Relaxed structures from a DFT study of interstitial H in amorphous In-Ga-Zn oxide (In:Ga:Zn = 2:1:1)

They can include metastable forms and reference structures, such as a clean host or a free molecule. Learned potentials proposed many of the starting structures, and made any amorphous part.

A periodic cell (Ga18HIn36O99Zn18, charge -1), relaxed in r2SCAN:
172
Lattice="13.0742 0 0 0 13.0742 0 0 0 13.0742" pbc="T T T"
Zn 1.467 5.062 0.078
In 3.449 9.44 0.1
O 0.941 3.09 0.157
O 8.46 6.065 0.21
In 6.267 1.827 0.464
O 9.674 10.001 0.54
O 3.001 0.451 0.563
O 0.112 6.397 0.622
Zn 7.647 4.416 0.701
O 5.68 7.485 0.717
Ga 10.897 8.675 0.673
O 11.074 1.82 0.789
Zn 2.751 2.489 0.803
O 8.226 2.494 0.828
O 2.8 7.612 0.818
O 12.671 9.149 0.823
O 12.829 12.27 0.832
Zn 1.7 12.145 0.974
In 4.246 6.095 1.341
O 2.841 4.524 1.353
O 7.023 10.981 1.495
Zn 1.055 8.008 1.567
O 6.01 4.599 1.719
In 12.617 2.881 1.765
O 11.301 4.502 1.922
O 4.125 10.339 1.892
O 10.297 12.466 1.862
Ga 11.916 6.202 1.972
Zn 8.695 6.915 1.953
O 10.573 7.459 2.009
In 5.927 9.169 1.962
Zn 8.906 11.067 2.034
In 9.403 1.248 2.16
O 5.519 1.301 2.28
In 3.723 0.3 2.693
O 7.65 8.342 2.722
O 2.432 1.969 2.776
In 12.113 12.335 2.81
O 2.137 12.04 2.868
O 1.583 8.988 3.149
O 12.647 1.262 3.349
O 8.549 5.46 3.303
O 8.086 0.169 3.42
O 0.639 3.769 3.417
In 2.754 3.994 3.388
Zn 10.063 4.307 3.402
Ga 3.281 9.606 3.396
Ga 6.033 4.759 3.522
O 12.94 6.601 3.466
O 4.187 5.474 3.551
O 4.661 8.383 3.604
O 9.869 2.445 3.744
O 9.273 10.495 3.89
In 6.516 1.291 4.165
O 12.928 11.152 4.207
Ga 7.997 9.22 4.259
Ga 1.15 1.895 4.433
O 4.674 0.242 4.619
O 6.324 3.31 4.638
Ga 12.991 5.059 4.564
In 0.213 8.494 4.665
Ga 1.631 11.715 4.692
O 6.38 6.098 4.769
H 10.515 9.828 4.763
O 3.271 10.691 4.948
O 11.235 4.721 4.954
Ga 8.188 6.187 4.955
In 11.18 1.682 5.126
O 6.724 10.272 5.122
O 2.741 2.895 5.212
In 4.505 6.988 5.168
In 8.637 12.067 5.182
O 10.673 12.734 5.312
O 1.809 0.373 5.354
O 8.666 7.901 5.363
Zn 5.439 11.755 5.413
O 11.126 9.519 5.498
O 12.976 2.486 5.774
O 1.256 5.324 5.764
O 7.06 0.156 5.979
Zn 3.623 1.262 5.971
O 2.768 7.903 5.971
In 11.953 11.353 6.21
O 8.333 4.978 6.345
Zn 2.812 4.369 6.483
O 0.917 11.082 6.479
O 4.464 5.357 6.638
Zn 1.168 7.074 6.619
In 6.288 4.061 6.665
In 10.305 4.408 6.757
In 3.511 9.629 6.794
O 10.152 2.287 6.87
O 8.767 10.571 6.916
In 9.908 8.565 6.967
O 5.017 2.353 7.122
O 5.232 8.214 7.065
O 5.161 11.129 7.247
In 6.785 9.671 7.276
O 10.351 6.461 7.431
Zn 6.536 1.065 7.598
In 0.189 2.835 7.8
O 3.312 0.345 7.882
In 1.488 12.433 7.901
O 7.67 2.631 8.193
O 2.173 3.548 8.171
O 11.765 4.247 8.222
O 8.198 8.117 8.18
O 0.107 0.879 8.29
Zn 8.424 6.147 8.292
O 0.516 6.593 8.327
O 11.521 8.597 8.338
O 11.324 11.705 8.292
Ga 9.342 1.798 8.441
O 6.622 5.295 8.402
In 5.011 6.571 8.411
O 2.906 10.636 8.463
Zn 9.372 11.503 8.488
Ga 11.792 6.738 8.56
Ga 4.387 12.028 8.738
O 8.641 0.131 8.908
In 3.779 2.234 8.904
O 5.646 0.326 9.212
O 3.208 6.216 9.316
O 6.611 9.921 9.421
In 1.437 5.142 9.484
O 0.592 11.588 9.624
In 11.966 10.082 9.661
In 12.065 0.078 9.838
O 10.575 2.106 9.827
O 9.009 5.004 9.783
In 7.225 3.82 9.924
Ga 8.152 8.971 9.863
O 5.046 3.502 9.972
O 9.596 10.142 9.96
Ga 11.411 3.971 10.091
O 0.205 3.549 10.15
O 11.68 6.033 10.282
In 7.245 0.17 10.533
O 5.367 7.316 10.458
In 2.101 10.396 10.454
O 3.848 11.761 10.54
O 2.677 1.684 10.634
Zn 5.236 9.335 10.622
O 0.328 9.096 10.874
Ga 3.415 6.882 11.034
O 8.224 7.662 11.097
O 3.293 8.758 11.103
O 7.686 2.091 11.205
Zn 0.96 2.263 11.411
O 1.571 6.089 11.413
O 11.682 11.329 11.396
In 9.734 6.1 11.508
O 12.684 0.917 11.586
O 7.681 11.499 11.56
Ga 4.853 4.048 11.702
In 12.883 7.251 11.705
In 3.826 0.384 11.75
O 10.599 4.085 11.785
O 6.652 4.62 11.897
In 9.665 11.119 11.89
In 9.658 2.261 12.015
O 9.94 0.165 12.128
In 6.635 6.776 12.1
O 4.095 5.615 12.234
O 10.911 7.723 12.169
O 5.846 0.065 12.431
O 5.37 9.979 12.459
Zn 13.024 10.502 12.601
O 1.931 10.806 12.622
O 4.495 2.577 12.739
Ga 6.428 11.389 12.904
Ga 11.634 0.248 12.952

A periodic cell (Ga18HIn36O99Zn18, charge -1), relaxed in HSE06:
172
Lattice="13.0742 0 0 0 13.0742 0 0 0 13.0742" pbc="T T T"
Zn 1.469 5.066 0.07
In 3.462 9.428 0.084
O 0.943 3.09 0.168
O 8.452 6.051 0.211
In 6.244 1.785 0.499
O 9.711 10.024 0.517
O 3.009 0.446 0.563
O 0.109 6.401 0.6
Ga 10.901 8.669 0.643
Zn 7.624 4.401 0.691
O 5.677 7.481 0.706
O 11.083 1.821 0.789
Zn 2.756 2.493 0.808
O 8.195 2.461 0.819
O 2.813 7.611 0.806
O 12.674 9.134 0.776
O 12.834 12.279 0.818
Zn 1.717 12.129 0.965
In 4.246 6.09 1.328
O 2.833 4.545 1.366
Zn 1.061 8.011 1.545
O 7.026 10.953 1.473
O 6.009 4.618 1.74
In 12.617 2.884 1.768
O 11.319 4.503 1.923
Ga 11.918 6.205 1.947
O 4.129 10.292 1.881
O 10.289 12.476 1.905
Zn 8.698 6.912 1.961
O 10.577 7.459 1.976
In 5.924 9.149 1.97
Zn 8.916 11.045 2.026
In 9.403 1.253 2.155
O 5.503 1.281 2.305
In 3.7 0.315 2.724
O 7.65 8.354 2.731
O 2.444 1.988 2.769
In 12.128 12.367 2.783
O 2.158 12.026 2.858
O 1.576 8.984 3.134
O 12.655 1.274 3.335
O 8.587 5.478 3.325
O 8.087 0.219 3.445
O 0.636 3.76 3.429
In 2.738 4.006 3.386
Zn 10.089 4.315 3.412
O 12.933 6.59 3.442
Ga 3.274 9.597 3.393
Ga 6.003 4.755 3.54
O 4.176 5.468 3.56
O 4.652 8.375 3.613
O 9.909 2.446 3.718
O 9.231 10.514 3.905
In 6.502 1.296 4.176
O 12.914 11.212 4.2
Ga 7.98 9.222 4.28
Ga 1.143 1.907 4.431
O 4.681 0.238 4.63
Ga 12.996 5.074 4.554
O 6.324 3.31 4.652
In 0.23 8.469 4.655
Ga 1.624 11.723 4.687
O 6.379 6.1 4.762
H 10.478 9.865 4.789
O 3.228 10.665 4.95
O 11.256 4.706 4.971
Ga 8.184 6.19 4.963
In 11.167 1.692 5.134
O 6.693 10.234 5.148
O 2.735 2.907 5.2
In 4.51 6.986 5.172
In 8.644 12.091 5.183
O 1.84 0.388 5.303
O 8.666 7.902 5.368
Zn 5.483 11.774 5.448
O 10.65 12.763 5.374
O 11.091 9.564 5.516
O 1.261 5.337 5.746
O 12.969 2.437 5.791
O 7.055 0.147 5.981
Zn 3.613 1.268 5.967
O 2.808 7.887 6.017
In 11.946 11.373 6.199
O 8.334 4.991 6.361
Zn 2.804 4.371 6.48
O 0.893 11.147 6.477
O 4.469 5.353 6.633
Zn 1.172 7.081 6.619
In 6.28 4.058 6.675
In 10.312 4.421 6.76
In 3.532 9.629 6.789
O 10.134 2.313 6.864
O 8.745 10.579 6.922
In 9.907 8.565 6.963
O 5.007 2.358 7.137
O 5.245 8.211 7.096
In 6.787 9.668 7.293
O 5.155 11.119 7.262
O 10.361 6.459 7.429
Zn 6.534 1.072 7.605
In 0.184 2.821 7.801
O 3.304 0.351 7.896
In 1.497 12.421 7.927
O 7.667 2.634 8.194
O 2.157 3.548 8.169
O 11.767 4.221 8.222
O 8.217 8.118 8.183
O 0.146 0.882 8.331
Zn 8.407 6.145 8.284
O 0.505 6.587 8.323
O 11.338 11.707 8.298
Ga 9.343 1.809 8.441
O 6.598 5.285 8.399
In 4.998 6.562 8.407
O 11.496 8.597 8.352
O 2.901 10.623 8.453
Zn 9.382 11.508 8.482
Ga 11.786 6.746 8.566
Ga 4.378 12.033 8.739
O 8.652 0.14 8.907
In 3.764 2.246 8.908
O 5.66 0.299 9.208
O 3.213 6.188 9.319
O 6.624 9.9 9.428
In 1.425 5.151 9.475
In 11.971 10.08 9.649
O 0.604 11.566 9.627
In 12.091 0.052 9.839
O 10.577 2.114 9.819
O 8.969 5.028 9.796
In 7.217 3.82 9.92
Ga 8.169 8.965 9.865
O 5.054 3.471 9.988
O 9.592 10.152 9.968
Ga 11.426 3.965 10.092
O 0.216 3.566 10.16
O 11.674 6.024 10.275
In 2.109 10.375 10.446
In 7.25 0.182 10.519
O 5.361 7.286 10.466
O 3.81 11.781 10.526
Zn 5.248 9.296 10.618
O 2.708 1.705 10.656
O 0.322 9.084 10.853
Ga 3.412 6.864 11.032
O 8.218 7.669 11.111
O 3.293 8.742 11.091
O 7.715 2.091 11.167
Zn 0.968 2.272 11.409
O 1.56 6.095 11.396
O 11.685 11.329 11.367
In 9.72 6.089 11.509
O 12.701 0.915 11.566
O 7.698 11.543 11.571
Ga 4.857 4.035 11.708
In 12.876 7.249 11.693
In 3.82 0.374 11.756
O 10.578 4.075 11.765
O 6.644 4.625 11.893
In 9.676 11.14 11.878
In 9.659 2.25 11.987
O 9.97 0.172 12.134
In 6.642 6.769 12.101
O 4.07 5.588 12.231
O 10.907 7.696 12.157
O 5.836 0.062 12.431
O 5.358 9.992 12.431
Zn 13.03 10.505 12.578
O 1.941 10.784 12.614
O 4.514 2.585 12.77
Ga 11.66 0.276 12.939
Ga 6.429 11.381 12.891
